Relaxed surfaces of Sr5Pt2Sb4CuAgCl2 (P2/m)

Miller indices refer to the conventional cell with roughly a = 7.9 Å, b = 4.6 Å, c = 22.7 Å, beta = 96.7°. A slab's termination, or an adsorbate's site, needn't be the most stable one. Unless it was free, the lattice is the bulk crystal's, which may come from another functional.

A (21-2) slab (8 Ag, 16 Cl, 8 Cu, 16 Pt, 32 Sb and 40 Sr atoms), relaxed in r2SCAN+rVV10 with the first 53 atoms held:
120
Lattice="12.0395 0 0 3.4648 22.9479 0 0 0 28.7078" pbc="T T F"
Sb 12.07 3.456 12
Sr 9.501 5.675 12.123
Cl 4.332 11.549 12.082
Cl 13.789 13.703 12.201
Sb 11.293 17.22 12.181
Sr 8.664 19.587 12.208
Sb 6.991 8.098 12.28
Sb 6.074 21.786 12.311
Ag 4.324 8.033 12.692
Sr 1.758 10.407 12.791
Pt 3.492 21.966 12.778
Sr 9.493 1.293 12.886
Pt 6.919 3.568 12.994
Sr 8.653 15.128 12.981
Ag 6.087 17.502 13.08
Sb 4.337 3.749 13.461
Sb 3.419 17.437 13.492
Sr 1.747 5.948 13.564
Sb 11.157 8.314 13.591
Cl 8.661 11.832 13.571
Sr 12.95 19.86 13.649
Cl 6.078 13.986 13.69
Sb 10.38 22.079 13.772
Cu 8.66 8.332 14.187
Pt 7.796 22.226 14.243
Sr 6.072 10.748 14.254
Sr 1.76 1.552 14.354
Pt 11.228 3.826 14.465
Sr 12.952 15.305 14.454
Cu 10.363 17.72 14.521
Sb 8.644 3.973 14.936
Cl 12.945 12.066 15.017
Sr 6.074 6.193 15.059
Cl 10.362 14.22 15.137
Sb 7.867 17.738 15.117
Sr 5.237 20.104 15.143
Sb 3.565 8.615 15.216
Sb 14.687 22.303 15.246
Ag 12.937 8.55 15.627
Sr 10.371 10.924 15.727
Pt 12.105 22.484 15.714
Sr 6.066 1.811 15.822
Pt 3.492 4.086 15.93
Sr 5.226 15.645 15.917
Ag 14.7 18.019 16.016
Sb 0.91 4.267 16.397
Sb 12.032 17.954 16.427
Sr 10.36 6.466 16.5
Sb 7.73 8.832 16.527
Cl 5.234 12.35 16.507
Cl 2.652 14.503 16.626
Sr 9.523 20.377 16.585
Sb 6.953 22.596 16.707
Cl 3.393 10.873 7.916
Sr 13.073 9.491 8.466
Sr 8.289 0.715 8.888
Sb 3.262 2.732 8.903
Pt 5.799 2.792 9.035
Sb 10.622 7.5 9.122
Cl 7.545 10.945 9.109
Cu 4.834 16.724 9.147
Sb 14.4 16.756 9.136
Sb 9.466 21.287 9.093
Ag 7.937 18.994 9.239
Sr 0.782 5.087 9.331
Sr 11.998 19.042 9.56
Ag 8.085 7.508 9.905
Sr 5.148 9.818 9.877
Pt 7.05 21.533 10.015
Sr 0.891 0.74 10.182
Sr 12.056 14.608 10.181
Pt 10.201 2.878 10.349
Cl 12.239 11.461 10.301
Sb 7.727 3.513 10.491
Sb 6.93 16.847 10.47
Sr 5.02 5.374 10.638
Sb 2.539 7.68 10.656
Cl 9.526 13.523 10.73
Sr 4.329 19.319 10.735
Sb 13.758 21.608 10.805
Sr 9.499 10.394 11.08
Cu 12.023 7.825 11.239
Pt 11.107 21.647 11.178
Pt 2.616 3.288 11.392
Sr 5.143 1.031 11.456
Sr 4.305 14.863 11.488
Cu 13.812 17.19 11.582
Cu 5.217 8.855 17.122
Sr 2.68 11.182 17.226
Sr 10.408 2.045 17.304
Pt 4.374 22.77 17.283
Pt 7.904 4.397 17.483
Cu 6.996 18.207 17.471
Sr 9.507 15.625 17.624
Sb 5.287 4.415 17.855
Sr 2.682 6.724 17.965
Cl 9.499 12.52 17.983
Sr 13.92 20.673 18.033
Sb 4.438 18.369 18.053
Sb 12.091 9.159 18.245
Sb 11.313 22.903 18.172
Pt 5.322 0.033 18.37
Cl 6.778 14.574 18.406
Sr 2.672 2.328 18.545
Sr 6.965 11.432 18.529
Pt 11.963 4.428 18.696
Sr 13.882 16.228 18.832
Ag 10.927 18.446 18.809
Sr 7.015 6.948 19.136
Sr 6.233 20.919 19.378
Sb 9.524 4.664 19.518
Ag 11.107 6.97 19.46
Cu 2.147 9.302 19.564
Sb 4.621 9.282 19.562
Cl 11.478 15.107 19.59
Sb 8.403 18.502 19.59
Pt 9.813 0.112 19.732
Sb 0.268 0.263 19.779
Sr 5.937 16.54 20.244
Cl 3.591 15.124 20.763

A (101) slab (4 Ag, 8 Cl, 4 Cu, 8 Pt, 16 Sb and 20 Sr atoms), relaxed in r2SCAN+rVV10 with the first 37 atoms held:
60
Lattice="4.5417 0 0 0 24.9301 0 0 0 33.5826" pbc="T T F"
Cu 0 7.181 12.743
Sr 2.271 9.889 12.953
Pt 2.271 22.366 12.962
Sr 0 0 13.21
Pt 2.271 2.564 13.458
Sr 2.271 15.041 13.467
Cu 0 17.749 13.676
Sb 0 3.182 14.633
Sb 2.271 18.175 14.794
Sr 2.271 5.695 14.903
Cl 2.271 12.065 14.863
Sb 0 8.345 15.006
Sr 0 20.873 15.078
Cl 0 14.528 15.177
Sb 2.271 23.384 15.381
Ag 2.271 8.836 16.381
Pt 0 24.031 16.541
Sr 0 11.488 16.58
Sr 2.271 1.668 16.791
Pt 0 4.235 17.042
Sr 0 16.778 17.003
Ag 2.271 19.43 17.201
Sb 2.271 4.882 18.201
Cl 0 13.738 18.405
Sr 0 7.393 18.505
Sb 0 19.921 18.576
Cl 2.271 16.201 18.719
Sr 2.271 22.571 18.68
Sb 2.271 10.091 18.789
Sb 0 0.154 18.949
Cu 0 10.516 19.907
Pt 2.271 0.771 20.125
Sr 2.271 13.225 20.116
Sr 0 3.336 20.373
Pt 2.271 5.9 20.621
Sr 2.271 18.377 20.63
Cu 0 21.085 20.839
Cl 2.271 9.292 8.149
Sr 0 8.517 9.576
Pt 0 1.524 10.081
Ag 2.271 16.143 10.217
Sb 2.271 1.436 11.131
Cl 0 10.843 11.404
Sb 0 16.626 11.4
Sr 0 4.176 11.457
Sb 2.271 6.758 11.528
Sr 2.271 19.331 11.645
Sb 0 21.845 11.791
Sb 0 6.59 21.836
Sr 2.271 9.06 21.928
Sb 2.271 21.493 22.065
Sr 0 24.032 22.126
Sb 0 11.692 22.185
Cl 0 17.423 22.194
Sb 2.271 1.484 22.638
Pt 0 2.456 23.269
Ag 2.271 12.185 23.364
Sr 2.271 4.678 23.452
Sr 0 19.741 24.009
Cl 2.271 19.026 25.483

A (101) slab (6 Ag, 12 Cl, 6 Cu, 12 Pt, 24 Sb and 30 Sr atoms), relaxed in r2SCAN+rVV10 with the first 37 atoms held:
90
Lattice="4.5417 0 0 0 24.9301 0 0 0 40.7458" pbc="T T F"
Ag 2.271 8.836 16.381
Pt 0 24.031 16.541
Sr 0 11.488 16.58
Sr 2.271 1.668 16.791
Pt 0 4.235 17.042
Sr 0 16.778 17.003
Ag 2.271 19.43 17.201
Sb 2.271 4.882 18.201
Cl 0 13.738 18.405
Sr 0 7.393 18.505
Sb 0 19.921 18.576
Cl 2.271 16.201 18.719
Sr 2.271 22.571 18.68
Sb 2.271 10.091 18.789
Sb 0 0.154 18.949
Cu 0 10.516 19.907
Pt 2.271 0.771 20.125
Sr 2.271 13.225 20.116
Sr 0 3.336 20.373
Pt 2.271 5.9 20.621
Sr 2.271 18.377 20.63
Cu 0 21.085 20.839
Sb 0 6.518 21.797
Cl 2.271 15.401 22.026
Sb 2.271 21.511 21.957
Sr 2.271 9.031 22.066
Sb 0 11.681 22.169
Sr 0 24.209 22.241
Cl 0 17.864 22.34
Sb 2.271 1.79 22.545
Ag 2.271 12.172 23.544
Pt 0 2.437 23.704
Sr 0 14.824 23.743
Sr 2.271 5.004 23.954
Pt 0 7.571 24.205
Sr 0 20.114 24.166
Ag 2.271 22.766 24.365
Cl 2.271 9.031 8.022
Sr 0 8.369 9.503
Pt 0 1.381 10.111
Ag 2.271 16.165 10.191
Sb 2.271 1.357 11.153
Cl 0 10.63 11.338
Sb 0 16.632 11.378
Sr 0 4.064 11.454
Sb 2.271 6.637 11.512
Sr 2.271 19.317 11.671
Sb 0 21.834 11.812
Cu 0 7.141 12.708
Sr 2.271 9.695 12.933
Pt 2.271 22.313 12.981
Sr 0 24.924 13.289
Sr 2.271 15.028 13.44
Pt 2.271 2.486 13.481
Cu 0 17.724 13.662
Sb 0 3.189 14.646
Cl 2.271 12.068 14.62
Sb 2.271 18.128 14.817
Sr 2.271 5.685 14.883
Sb 0 8.296 15.016
Sr 0 20.861 15.119
Cl 0 14.513 15.168
Sb 2.271 23.359 15.396
Sb 2.271 8.244 25.364
Sr 0 10.736 25.642
Cl 0 17.099 25.556
Sb 0 23.292 25.729
Sr 2.271 0.974 25.866
Sb 2.271 13.489 25.923
Sb 0 3.501 26.089
Cl 2.271 19.526 26.114
Cu 0 13.938 27.076
Pt 2.271 4.104 27.313
Sr 2.271 16.618 27.282
Sr 0 6.671 27.416
Pt 2.271 9.336 27.769
Sr 2.271 21.883 27.8
Cu 0 24.413 28.043
Sb 0 9.98 28.983
Sr 2.271 12.45 29.061
Sr 0 2.498 29.285
Sb 2.271 24.906 29.253
Sb 0 15.074 29.359
Cl 0 20.922 29.395
Sb 2.271 4.877 29.8
Pt 0 5.867 30.352
Ag 2.271 15.564 30.537
Sr 2.271 8.068 30.575
Sr 0 23.167 31.24
Cl 2.271 22.543 32.753
